Relaxed structures: Mg3Cu3As4

In Mg3Cu3As4, every Cu atom was replaced by Ni or Pd. Each began in the structure of Mg3Cu3As4, and the atoms and the lattice relaxed within its symmetry.

Mg3Cu3As4 (P-43m), relaxed in PBEsol:
{"group": "P-43m", "cell": {"a": 5.8}, "sites": [["As", "4e", 0.2886, 0.2886, 0.2886], ["Cu", "3c", 0, 0.5, 0.5], ["Mg", "3d", 0, 0, 0.5]]}

Mg3Pd3As4 (P-43m), held on the lattice of Mg3Cu3As4, relaxed in PBEsol:
{"group": "P-43m", "cell": {"a": 5.8}, "sites": [["As", "4e", 0.2933, 0.2933, 0.2933], ["Mg", "3d", 0, 0, 0.5], ["Pd", "3c", 0, 0.5, 0.5]]}
